Relaxed surfaces of Si10GaLi3Al2Zn4S10 (Cm)

Miller indices refer to the conventional cell with roughly a = 100.1 Å, b = 3.8 Å, c = 6.3 Å, beta = 90.0°. A slab's termination, or an adsorbate's site, needn't be the most stable one. Unless it was free, the lattice is the bulk crystal's, which may come from another functional.

A (100) slab (4 Al, 2 Ga, 6 Li, 20 S, 20 Si and 8 Zn atoms), relaxed in r2SCAN+rVV10 with the first 48 atoms held:
60
Lattice="3.7765 0 0 0 6.2767 0 0 0 61.8816" pbc="T T F"
S 0 2.437 11.449
Li 0 6.273 11.503
Li 0 3.126 13.806
S 0 5.551 13.799
Ga 1.888 6.144 15.016
S 1.888 2.214 15.051
Si 1.888 2.84 17.135
Si 1.888 5.191 17.202
Si 0 2.032 18.251
Si 0 5.959 18.33
Si 0 2.837 20.466
Si 0 5.185 20.535
Si 1.888 2.046 21.591
Si 1.888 5.973 21.651
Si 1.888 2.838 23.801
Si 1.888 5.187 23.858
Si 0 2.048 24.922
Si 0 5.976 24.98
Si 0 2.835 27.129
Si 0 5.184 27.191
Si 1.888 2.046 28.244
Si 1.888 5.975 28.317
Si 1.888 2.82 30.449
Si 1.888 5.17 30.532
Si 0 2.052 31.575
Si 0 5.978 31.649
S 0 5.351 33.735
Ga 0 3.003 33.76
S 1.888 2.411 34.974
Li 1.888 6.26 34.986
Li 1.888 3.144 37.263
S 1.888 5.579 37.375
Al 0 0.103 38.389
S 0 2.318 38.414
Zn 0 3.125 40.529
S 0 5.522 40.538
Zn 1.888 0.091 41.652
S 1.888 2.414 41.705
S 1.888 5.55 43.829
Zn 1.888 3.211 43.877
Zn 0 0.079 44.931
S 0 2.413 44.977
S 0 5.552 47.114
Zn 0 3.218 47.159
Zn 1.888 0.072 48.216
S 1.888 2.411 48.259
Zn 1.888 3.23 50.434
S 1.888 5.553 50.39
S 0 5.641 7.047
Li 0 3.275 7.292
Al 1.888 6.237 8.18
S 1.888 2.257 8.272
S 1.888 5.4 10.284
Al 1.888 3.138 10.351
S 0 2.393 51.547
Zn 0 0.005 51.552
Al 0 3.218 53.721
S 0 5.453 53.674
Li 1.888 0.135 54.608
S 1.888 2.49 54.746

A (15 1 0) slab (16 Al, 8 Ga, 24 Li, 80 S, 80 Si and 32 Zn atoms), relaxed in r2SCAN+rVV10 with the first 120 atoms held:
240
Lattice="6.2767 0 0 -0.0078 57.5036 0 0 0 25.2471" pbc="T T F"
S 2.441 31.738 10.317
Si 2.054 1.276 10.433
Si 2.06 5.104 10.43
Zn 0.087 20.448 10.436
Zn 0.08 24.237 10.411
S 2.419 24.274 10.432
S 2.392 28.064 10.407
Zn 6.271 28.085 10.419
Li 0.001 31.872 10.392
S 2.253 35.805 10.449
Al 6.256 35.786 10.438
S 2.437 39.512 10.377
Li -0.004 39.559 10.404
Si 2.032 47.292 10.441
Si 2.046 51.129 10.443
Si 2.048 54.958 10.44
Si 5.983 1.339 10.469
Si 5.985 5.169 10.467
S 2.419 8.993 10.461
Li 6.268 9.003 10.467
Al 0.111 12.894 10.5
S 2.326 12.917 10.513
Zn 0.099 16.664 10.464
S 2.422 16.711 10.49
S 2.421 20.488 10.459
Ga 6.144 43.547 10.491
S 2.214 43.577 10.508
Si 5.959 47.36 10.48
Si 5.973 51.181 10.472
Si 5.976 55.008 10.469
Si 2.828 3.194 11.519
Ga 3.011 7.006 11.507
S 5.359 6.984 11.494
S 5.557 18.559 11.536
S 5.56 22.348 11.511
Zn 3.226 22.387 11.533
S 5.561 26.129 11.481
Zn 3.238 26.167 11.503
Al 3.246 29.933 11.465
S 5.462 29.926 11.461
Li 3.121 33.806 11.487
S 5.574 33.897 11.538
Al 3.122 37.614 11.473
S 5.392 37.592 11.46
Li 3.126 41.563 11.538
S 5.551 41.557 11.535
Si 2.84 45.391 11.534
Si 2.837 49.219 11.532
Si 2.838 53.052 11.531
Si 2.835 56.878 11.527
Si 5.178 3.267 11.56
Li 3.152 10.985 11.589
S 5.586 11.082 11.644
Zn 3.132 14.757 11.554
S 5.53 14.765 11.559
Zn 3.219 18.601 11.56
Si 5.191 45.449 11.568
Si 5.185 49.279 11.566
Si 5.187 53.102 11.559
Si 5.184 56.932 11.558
S 2.441 29.878 13.603
Si 2.06 3.244 13.717
S 2.419 7.132 13.748
Zn 0.087 18.588 13.723
S 2.421 18.628 13.745
Zn 0.08 22.377 13.697
S 2.419 22.414 13.718
S 2.392 26.204 13.693
Zn 6.271 26.225 13.705
Li 0.001 30.012 13.679
S 2.253 33.945 13.735
Al 6.256 33.926 13.725
Li -0.004 37.699 13.69
S 2.437 37.652 13.664
Si 2.032 45.432 13.728
Si 2.046 49.269 13.729
Si 2.048 53.098 13.727
Si 2.046 56.919 13.72
Si 5.985 3.309 13.754
Li 6.268 7.143 13.754
Al 0.111 11.034 13.787
S 2.326 11.056 13.799
Zn 0.099 14.804 13.751
S 2.422 14.85 13.777
S 2.214 41.717 13.794
Ga 6.144 41.687 13.777
Si 5.959 45.5 13.766
Si 5.973 49.321 13.759
Si 5.976 53.148 13.755
Si 5.975 56.982 13.756
S 5.462 28.066 14.747
S 5.392 35.731 14.746
Si 2.828 1.334 14.806
Si 5.178 1.407 14.847
Ga 3.011 5.146 14.793
S 5.359 5.124 14.781
Zn 3.132 12.897 14.841
S 5.53 12.905 14.845
Zn 3.219 16.741 14.847
S 5.557 16.699 14.823
Zn 3.226 20.527 14.82
S 5.56 20.488 14.798
Zn 3.238 24.307 14.79
S 5.561 24.269 14.768
Al 3.246 28.073 14.751
Li 3.121 31.946 14.774
S 5.574 32.037 14.825
Al 3.122 35.754 14.759
Li 3.126 39.703 14.825
S 5.551 39.697 14.821
Si 2.84 43.53 14.821
Si 2.837 47.359 14.818
Si 2.838 51.192 14.818
Si 5.187 51.242 14.846
Si 2.835 55.018 14.814
Si 5.184 55.072 14.844
Li 3.152 9.125 14.876
S 5.586 9.222 14.931
Si 5.191 43.589 14.854
Si 5.185 47.419 14.852
Si 2.134 7.042 6.879
Si 5.96 3.283 7.029
S 2.393 14.837 7.018
S 2.532 22.341 7.037
S 2.523 26.122 7.024
S 2.457 29.91 7.039
Si 2.08 49.239 6.99
Si 5.956 53.115 7.004
Si 2.06 56.905 6.977
S 2.518 10.848 7.14
S 2.553 18.577 7.06
S 2.53 33.593 7.068
S 2.294 37.698 7.077
S 2.214 45.519 7.137
Li 0.251 33.683 7.204
Li 0.267 41.404 7.215
S 2.55 41.401 7.164
Li 0.229 10.821 7.262
Si 1.837 3.23 7.645
Zn 0.422 22.344 7.649
Zn 0.411 26.136 7.629
Si 6.208 49.303 7.61
Si 1.832 53.08 7.618
Si 6.195 56.947 7.632
Si 0.044 7.065 7.682
Zn 0.44 18.572 7.655
Zn 0.321 29.994 7.674
Ga 0.063 45.43 7.74
Al 0.419 14.739 7.799
Al 0.254 37.639 7.788
S 5.349 8.884 8.142
Zn 3.176 28.043 8.131
Al 3.187 31.815 8.11
S 5.453 31.813 8.13
Li 3.059 35.586 8.125
S 5.404 39.482 8.077
Si 2.846 1.232 8.203
Si 5.184 1.433 8.226
Si 5.162 5.13 8.238
Si 2.814 5.235 8.185
Ga 2.905 8.927 8.151
Li 3.078 12.787 8.229
S 5.556 16.641 8.227
Zn 3.075 16.673 8.218
S 5.563 20.434 8.231
Zn 3.162 20.483 8.205
S 5.559 24.217 8.209
Zn 3.165 24.254 8.165
S 5.549 27.992 8.187
Al 3.07 39.553 8.159
Li 3.085 43.387 8.212
S 5.551 43.412 8.239
Si 2.765 47.35 8.198
Si 5.119 47.38 8.247
Si 2.844 51.087 8.209
Si 5.184 51.278 8.222
Si 5.184 54.956 8.225
Si 2.84 55.071 8.201
S 5.564 35.725 8.28
S 5.576 12.951 8.375
S 2.445 28.02 16.883
S 2.419 35.806 16.916
Si 1.988 1.32 17.038
S 2.415 5.285 17.042
S 2.42 16.757 17.05
Zn 0.024 20.489 17.05
S 2.424 20.539 17.026
S 2.418 24.329 17.029
Zn 6.214 24.299 17.039
Li 6.221 28.198 17.038
Al 6.203 31.992 17.045
Li 6.203 35.9 17.03
Si 2.019 43.566 17.049
Si 5.91 1.355 17.09
Li 6.219 5.36 17.099
Al 0.052 9.148 17.13
S 2.316 9.163 17.137
Zn 0.035 12.924 17.119
S 2.409 12.984 17.075
Zn 0.026 16.716 17.088
S 2.266 32.048 17.104
Ga 6.043 39.762 17.137
Si 5.948 43.46 17.1
Si 2.038 47.265 17.061
Si 5.977 47.463 17.083
Si 5.978 51.13 17.086
Si 2.046 51.246 17.061
Si 2.045 54.924 17.064
Si 5.982 55.116 17.078
S 2.209 39.815 17.15
Al 3.397 33.893 17.396
Ga 3.205 3.272 17.544
Al 3.559 26.227 17.455
Zn 3.456 10.988 17.582
Zn 3.549 14.842 17.629
Zn 3.561 18.63 17.608
Zn 3.58 22.398 17.602
Si 3.179 41.631 17.607
Si 4.969 45.464 17.637
Si 3.057 49.255 17.653
Si 4.97 53.122 17.668
Si 3.067 56.9 17.676
Li 3.401 30.127 17.984
Li 3.367 37.85 18.006
S 5.357 3.185 18.146
Li 3.398 7.312 18.065
S 5.676 7.345 18.145
S 5.69 30.171 18.094
S 5.428 33.844 18.128
S 5.655 37.848 18.136
S 5.596 11.047 18.208
S 5.663 14.844 18.23
S 5.671 18.629 18.218
S 5.692 22.396 18.198
S 5.533 26.138 18.238
Si 2.816 45.414 18.255
Si 5.199 49.296 18.307
Si 2.817 53.087 18.281
Si 5.215 56.966 18.292
Si 5.27 41.652 18.404

A (100) slab (4 Al, 2 Ga, 6 Li, 20 S, 20 Si and 8 Zn atoms), relaxed in r2SCAN+rVV10 with the first 48 atoms held:
60
Lattice="3.7765 0 0 0 6.2767 0 0 0 61.8271" pbc="T T F"
Zn 0 0.099 11.419
S 0 2.422 11.472
Zn 0 3.219 13.644
S 0 5.557 13.596
Zn 1.888 0.087 14.698
S 1.888 2.421 14.744
Zn 1.888 3.226 16.925
S 1.888 5.56 16.881
Zn 0 0.08 17.983
S 0 2.419 18.026
Zn 0 3.238 20.201
S 0 5.561 20.156
S 1.888 2.392 21.311
Zn 1.888 6.271 21.335
Al 1.888 3.246 23.459
S 1.888 5.462 23.451
S 0 2.441 24.465
Li 0 0.001 24.618
Li 0 3.121 26.841
S 0 5.574 26.945
Al 1.888 6.256 28.047
S 1.888 2.253 28.069
Al 1.888 3.122 30.148
S 1.888 5.392 30.122
S 0 2.437 31.26
Li 0 6.273 31.314
Li 0 3.126 33.617
S 0 5.551 33.61
Ga 1.888 6.144 34.827
S 1.888 2.214 34.862
Si 1.888 2.84 36.946
Si 1.888 5.191 37.013
Si 0 2.032 38.062
Si 0 5.959 38.141
Si 0 2.837 40.277
Si 0 5.185 40.346
Si 1.888 2.046 41.402
Si 1.888 5.973 41.462
Si 1.888 2.838 43.612
Si 1.888 5.187 43.669
Si 0 2.048 44.733
Si 0 5.976 44.791
Si 0 2.835 46.94
Si 0 5.184 47.002
Si 1.888 2.046 48.055
Si 1.888 5.975 48.128
Si 1.888 2.82 50.26
Si 1.888 5.17 50.343
S 0 5.637 7.11
Li 0 3.281 7.25
Al 1.888 0.089 8.135
S 1.888 2.323 8.184
Zn 1.888 3.149 10.308
S 1.888 5.538 10.308
Si 0 2.067 51.404
Si 0 5.991 51.441
S 0 5.347 53.524
Ga 0 2.969 53.628
Li 1.888 0.146 54.496
S 1.888 2.485 54.884

A (001) slab (8 Al, 4 Ga, 12 Li, 40 S, 40 Si and 16 Zn atoms), relaxed in r2SCAN+rVV10 with the first 35 atoms held:
120
Lattice="3.7765 0 0 -1.8883 50.0442 0 0 0 27.4411" pbc="T T F"
Si 1.888 35.605 12.952
Si 0 38.947 12.966
Si 1.888 42.279 12.968
Si 0 45.603 12.966
Si 1.888 48.935 12.972
S 0 32.403 13.134
S 0 5.783 13.171
S 0 12.453 13.24
S 1.888 2.295 13.332
S 1.888 15.748 13.339
S 0 19.024 13.337
S 1.888 22.309 13.334
S 0 25.6 13.307
S 1.888 8.959 13.353
S 1.888 28.763 13.362
Si 0 47.808 13.74
Si 0 34.488 13.76
Si 1.888 37.821 13.757
Si 0 41.158 13.758
Si 1.888 44.487 13.755
Ga 0 1.077 13.925
Al 0 7.857 14.035
Zn 0 14.569 14.049
Li 1.888 31.152 14.044
Li 1.888 4.591 14.053
Li 1.888 11.286 14.056
Zn 1.888 17.922 14.134
Zn 0 21.206 14.141
Zn 1.888 24.486 14.152
Al 0 27.749 14.164
Si 0 34.563 16.112
Si 1.888 37.894 16.105
Si 0 41.216 16.107
Si 1.888 44.547 16.104
Si 0 47.887 16.09
S 1.888 28.552 6.385
S 1.888 22.034 6.976
S 0 25.394 7.055
Al 0 27.644 7.234
Zn 1.888 24.194 7.669
Zn 0 21.556 8.099
Li 1.888 29.673 8.458
S 0 28.083 9.532
Si 1.888 38.208 9.483
Si 1.888 44.829 9.476
Zn 0 25.77 9.613
S 0 1.253 9.9
Li 1.888 9.235 9.865
S 1.888 17.969 10.09
S 1.888 24.58 10.14
S 1.888 4.836 10.215
S 1.888 11.586 10.2
S 0 14.691 10.184
S 1.888 31.277 10.197
Si 0 34.833 10.229
S 0 21.232 10.344
Si 0 48.038 10.413
S 0 8.125 10.525
Si 1.888 36.093 10.496
Si 0 41.395 10.456
Si 1.888 42.717 10.514
Si 0 39.062 10.606
Si 0 45.708 10.598
Si 1.888 49.37 10.559
Li 1.888 2.485 10.755
Al 0 5.974 10.779
Zn 1.888 15.767 10.796
Ga 0 32.516 10.799
Al 0 12.569 10.924
Zn 0 18.814 10.922
Zn 1.888 22.382 10.912
Li 1.888 28.904 10.938
Li 1.888 9.093 15.874
Zn 0 25.601 16.201
S 0 0.977 16.349
S 0 27.785 16.405
S 1.888 4.483 16.469
S 0 21.094 16.519
S 1.888 31.161 16.46
S 0 7.768 16.593
S 1.888 11.41 16.621
S 0 14.631 16.564
S 1.888 17.942 16.576
Zn 1.888 22.245 16.602
S 1.888 24.454 16.651
Si 1.888 35.684 16.92
Si 0 39.006 16.946
Si 1.888 42.345 16.877
Si 0 45.669 16.931
Si 1.888 48.909 16.968
Li 1.888 2.119 17.146
Al 0 5.518 17.106
Li 1.888 28.983 17.089
Ga 0 32.402 17.083
Al 0 12.486 17.276
Zn 1.888 15.773 17.252
Zn 0 18.937 17.457
Al 0 7.962 18.949
Li 1.888 11.134 19.224
Si 0 38.763 19.349
Si 1.888 42.323 19.294
Si 0 45.741 19.349
Si 1.888 48.592 19.32
S 0 5.772 19.363
S 0 32.485 19.396
Si 1.888 35.841 19.354
S 0 12.442 19.537
Si 0 34.555 19.524
Ga 0 0.877 19.622
Si 0 41.052 19.57
S 1.888 2.237 19.69
S 1.888 8.895 19.746
Zn 0 14.631 19.706
S 1.888 15.858 19.736
S 0 19.315 19.754
Li 1.888 4.527 19.856
Zn 1.888 18.137 19.854
Si 1.888 44.551 19.913
Si 1.888 37.905 20.466
Si 0 47.809 20.489

A (310) slab (12 Al, 6 Ga, 18 Li, 60 S, 60 Si and 24 Zn atoms), relaxed in r2SCAN+rVV10 with the first 60 atoms held:
180
Lattice="6.2767 0 0 -0.0078 50.3638 0 0 0 24.8371" pbc="T T F"
Si 2.054 11.226 10.795
Si 5.983 11.298 10.804
Zn 0.087 28.02 10.796
S 2.421 28.065 10.801
Li -0.004 44.742 10.789
S 2.437 44.689 10.783
Si 2.828 13.417 11.043
Zn 3.226 30.233 11.046
S 5.56 30.189 11.041
Li 3.126 47.031 11.048
S 5.551 47.024 11.047
Si 5.178 13.5 11.053
Si 2.04 1.084 11.548
Zn -0.006 34.615 11.542
S 2.392 34.591 11.54
Si 5.967 1.162 11.556
S 2.419 17.913 11.552
Li 6.268 17.925 11.554
Si 2.845 3.284 11.797
Si 5.193 3.353 11.804
Li 3.152 20.188 11.81
S 5.586 20.299 11.822
Al 3.246 36.725 11.781
S 5.462 36.717 11.781
Si 2.056 7.713 12.298
Si 5.984 7.77 12.304
Zn 0.099 24.549 12.303
S 2.422 24.601 12.309
S 2.253 41.305 12.3
Al 6.256 41.284 12.297
Si 2.843 9.905 12.546
S 5.557 26.712 12.548
S 5.392 43.345 12.531
Al 3.122 43.371 12.534
Si 5.192 9.967 12.553
Zn 3.219 26.76 12.554
Si 2.06 14.323 13.046
Zn 0.08 31.071 13.042
S 2.419 31.114 13.047
Si 5.985 14.397 13.055
Ga 6.144 48.021 13.06
S 2.214 48.055 13.064
Ga 3.011 16.494 13.292
S 5.359 16.47 13.289
S 5.561 33.231 13.286
Zn 3.238 33.275 13.291
Si 2.84 50.126 13.298
Si 5.191 50.193 13.306
Si 2.054 4.19 13.8
Si 5.981 4.25 13.806
Al 0.111 21.094 13.813
S 2.326 21.119 13.815
S 2.441 37.512 13.771
Li 0.001 37.665 13.788
Si 2.845 6.387 14.048
Li 3.121 39.873 14.038
S 5.574 39.977 14.05
Si 5.195 6.443 14.055
Zn 3.132 23.221 14.053
S 5.53 23.229 14.054
Si 2.085 11.555 6.743
S 2.468 28.398 6.939
S 2.461 45.092 7.069
S 5.609 30.704 7.187
Li 0.179 45.467 7.188
S 5.572 47.607 7.252
Si 5.125 13.914 7.352
Li 3.283 47.241 7.411
Si 6.261 11.939 7.491
Zn 0.339 28.716 7.518
Si 2.948 13.439 7.737
S 2.431 18.237 7.733
Zn 3.478 30.232 7.677
S 2.444 34.985 7.707
Si 1.995 1.516 7.819
Si 5.21 3.947 7.815
S 5.496 37.224 7.782
Li 0.136 18.623 7.943
S 5.563 20.796 8.107
Li 3.272 20.366 8.246
Si 6.099 1.886 8.319
Zn 0.255 35.298 8.271
Si 3.092 3.424 8.428
S 2.474 24.942 8.412
S 2.294 41.691 8.446
Si 2.094 8.175 8.497
Al 3.503 36.75 8.477
Si 2.787 10.405 8.696
Zn 3.141 27.086 8.74
S 5.391 43.767 8.667
Al 3.061 43.861 8.701
Si 5.133 10.372 8.751
S 5.539 27.135 8.782
Si 6.199 8.337 8.928
Zn 0.355 25.118 8.992
Al 0.241 41.973 9.063
Zn 0.062 31.452 9.228
Ga 6.15 48.386 9.194
Si 2.047 14.834 9.322
Si 5.981 14.887 9.307
S 2.42 31.532 9.267
S 2.23 48.459 9.309
Ga 3.015 17.027 9.432
Si 2.842 0.148 9.529
S 5.375 16.936 9.53
Zn 3.214 33.674 9.533
S 5.561 33.666 9.509
Si 5.184 0.182 9.558
Si 5.96 4.605 9.965
Si 2.024 4.677 10.042
Al 0.097 21.468 9.964
S 2.475 37.956 10.008
Li 6.269 38.072 9.972
S 2.319 21.564 10.108
Zn 3.129 23.657 10.198
Li 3.138 40.387 10.244
Si 5.182 6.796 10.302
Si 2.84 6.853 10.265
S 5.524 23.663 10.34
S 5.594 40.386 10.314
S 2.456 44.271 14.513
Si 2.094 10.782 14.596
Si 6.024 10.87 14.582
Zn 0.063 27.562 14.593
S 2.414 27.656 14.558
Li 0.008 44.249 14.598
Si 5.106 13.023 14.818
S 5.562 29.758 14.799
Li 3.151 46.618 14.817
S 5.586 46.59 14.82
Si 2.749 13.023 14.882
Zn 3.214 29.852 14.876
Si 1.969 0.7 15.322
Li 0.013 17.451 15.32
S 2.446 17.477 15.348
S 2.385 34.148 15.259
Si 5.888 0.686 15.382
Zn 6.262 34.191 15.393
S 5.452 36.278 15.483
Si 2.892 2.847 15.581
Si 5.236 2.946 15.623
Li 3.141 19.763 15.626
S 5.619 19.867 15.595
Al 3.226 36.331 15.631
Zn 3.509 26.174 15.845
Al 3.382 42.671 15.76
Si 4.966 9.326 15.954
Zn 0.031 24.243 16.048
Si 2.115 7.259 16.123
Si 6.05 7.292 16.126
S 2.412 24.175 16.113
Al 6.196 40.793 16.146
S 2.255 40.873 16.153
Si 2.794 9.489 16.407
Si 0 14.222 16.392
S 5.629 26.368 16.442
Zn 0.314 31.05 16.408
S 5.427 42.961 16.391
Ga 6.216 48.045 16.419
Ga 3.079 15.697 16.576
Zn 3.446 32.608 16.591
Si 3.129 49.531 16.579
S 2.453 30.604 16.899
S 2.192 47.662 16.888
Si 2.086 13.632 17.1
S 5.334 15.979 17.106
Al 0.385 21.1 17.096
Si 1.856 4.134 17.206
S 5.584 32.877 17.174
Zn 3.431 22.534 17.311
Li 0.155 37.438 17.344
Si 4.983 5.656 17.367
Si 5.219 49.942 17.394
S 2.436 36.989 17.505
Li 3.331 39.131 17.652
Si 5.99 3.633 17.753
S 2.373 20.626 17.81
S 5.61 39.582 17.795
S 5.607 22.86 17.873
Si 2.849 6.034 18.011

A (110) slab (12 Al, 6 Ga, 18 Li, 60 S, 60 Si and 24 Zn atoms), relaxed in r2SCAN+rVV10 with the first 68 atoms held:
180
Lattice="6.2767 0 0 -0.0078 50.0799 0 0 0 25.2188" pbc="T T F"
S 2.441 38.437 10.548
Li 0.001 38.59 10.553
Li 3.121 40.811 10.637
S 5.574 40.915 10.641
S 2.437 45.227 10.804
Li -0.004 45.281 10.806
Li 3.126 47.582 10.893
S 5.551 47.575 10.892
Si 2.04 1.945 11.06
Si 5.967 2.023 11.063
Si 2.845 4.157 11.144
Si 5.193 4.226 11.146
Si 2.056 8.611 11.312
Si 5.984 8.669 11.314
Si 2.843 10.816 11.395
Si 5.192 10.878 11.397
Si 2.06 15.259 11.563
Si 5.985 15.333 11.565
Ga 3.011 17.442 11.645
S 5.359 17.417 11.644
Al 0.111 22.068 11.82
S 2.326 22.093 11.821
Zn 3.132 24.207 11.9
S 5.53 24.215 11.901
Zn 0.087 28.606 12.066
S 2.421 28.652 12.068
S 5.56 30.787 12.149
Zn 3.226 30.831 12.15
Zn -0.006 35.238 12.317
S 2.392 35.214 12.316
Al 3.246 37.361 12.397
S 5.462 37.353 12.396
Al 6.256 41.946 12.57
S 2.253 41.967 12.57
Al 3.122 44.044 12.649
S 5.392 44.018 12.648
Ga 6.144 48.72 12.825
S 2.214 48.755 12.827
Si 2.847 0.758 12.905
Si 5.199 0.825 12.908
Si 2.054 5.211 13.073
Si 5.981 5.271 13.075
Si 2.845 7.419 13.156
Si 5.195 7.476 13.159
Si 2.054 11.86 13.324
Si 5.983 11.932 13.327
Si 2.828 14.062 13.407
Si 5.178 14.146 13.41
S 2.419 18.584 13.578
Li 6.268 18.596 13.578
Li 3.152 20.872 13.664
S 5.586 20.983 13.668
Zn 0.099 25.257 13.83
S 2.422 25.311 13.832
S 5.557 27.433 13.912
Zn 3.219 27.481 13.913
Zn 0.08 31.817 14.077
S 2.419 31.86 14.079
Zn 3.238 34.033 14.161
S 5.561 33.989 14.159
S 2.441 38.294 14.321
Li 0.001 38.448 14.327
Li 3.121 40.669 14.411
S 5.574 40.773 14.415
Li -0.004 45.138 14.58
S 2.437 45.085 14.578
Li 3.126 47.44 14.667
S 5.551 47.433 14.666
Si 5.216 4.511 7.132
S 2.466 45.328 7.075
S 5.576 47.868 7.065
Li 0.19 45.736 7.168
Si 2.003 2.086 7.301
Li 3.29 47.498 7.264
Si 2.051 8.656 7.368
Si 5.185 11.087 7.463
Si 2.089 15.183 7.453
Si 6.11 2.493 7.78
Si 3.092 4.04 7.765
S 5.338 17.499 7.793
S 2.36 22.197 7.779
Si 6.187 9.078 7.959
Si 3.034 10.631 7.99
S 5.586 24.412 8.054
Si 0.002 15.655 8.244
S 2.467 28.705 8.162
Ga 3.083 17.145 8.277
S 5.605 31.034 8.251
S 5.494 37.583 8.4
S 2.44 35.328 8.462
Al 0.373 22.553 8.558
Zn 3.397 24.019 8.564
Zn 0.333 29.085 8.716
S 2.309 42.043 8.735
Zn 3.471 30.613 8.772
Al 3.07 44.23 8.799
S 5.4 44.153 8.76
Ga 6.152 48.792 8.944
Zn 0.254 35.697 9.012
Si 2.844 0.86 9.117
Si 5.186 0.893 9.145
Al 3.498 37.146 9.107
S 2.232 48.875 9.051
Si 5.965 5.349 9.22
Si 2.031 5.407 9.283
Si 2.834 7.607 9.337
Al 0.25 42.393 9.288
Si 5.176 7.558 9.368
Si 2.03 12.033 9.521
Si 5.962 12.025 9.487
Si 5.125 14.227 9.626
Si 2.771 14.259 9.556
Li 0.013 18.685 9.782
S 2.448 18.719 9.757
Li 3.133 21.025 9.828
S 5.613 21.121 9.87
S 2.419 25.448 10.025
Zn 0.071 25.425 10.066
S 5.552 27.593 10.102
Zn 3.19 27.668 10.095
Zn 0.051 31.923 10.257
S 2.414 31.994 10.269
S 5.557 34.146 10.351
Zn 3.209 34.16 10.386
Si 1.984 1.857 14.846
Si 5.907 1.821 14.917
Si 5.167 4.049 14.949
Si 2.823 4.059 14.983
Si 2.038 8.531 15.102
Si 5.973 8.482 15.132
Si 5.17 10.682 15.186
Si 2.826 10.74 15.253
Si 2.048 15.204 15.323
Si 5.983 15.249 15.349
S 5.377 17.309 15.431
Ga 3.017 17.388 15.539
S 2.311 21.962 15.554
S 5.523 24.093 15.642
Al 0.086 21.873 15.685
Zn 3.124 24.035 15.784
S 2.417 28.507 15.832
Zn 0.067 28.448 15.92
S 5.555 30.648 15.913
Al 3.386 43.588 15.927
Zn 3.205 30.697 16.005
S 2.386 35.051 16.056
S 5.452 37.193 16.119
Si 3.13 0.408 16.216
Zn 6.264 35.105 16.199
Ga 6.202 48.985 16.169
Al 3.227 37.253 16.268
S 2.262 41.822 16.447
Al 6.203 41.76 16.438
Si 6.171 5.454 16.479
Si 3.049 7.01 16.51
S 5.442 43.941 16.485
Si 6.235 12.047 16.702
Si 2.962 13.594 16.682
S 2.18 48.645 16.654
Si 5.22 0.868 17.003
Si 2.046 5.001 17.003
Si 5.189 7.429 17.1
Si 5.135 13.999 17.145
Li 0.137 18.743 17.25
Li 3.262 20.505 17.222
Zn 0.302 25.435 17.185
Zn 3.444 27 17.243
Si 2.08 11.575 17.344
S 2.43 18.318 17.404
S 5.552 20.907 17.409
Zn 0.307 32.042 17.434
Zn 3.443 33.602 17.499
S 2.438 25.078 17.727
S 5.584 27.365 17.785
S 2.446 31.635 17.949
Li 0.15 38.499 17.891
S 5.579 33.924 18.061
S 2.432 38.057 18.08
Li 3.332 40.202 18.077
S 5.608 40.675 18.17
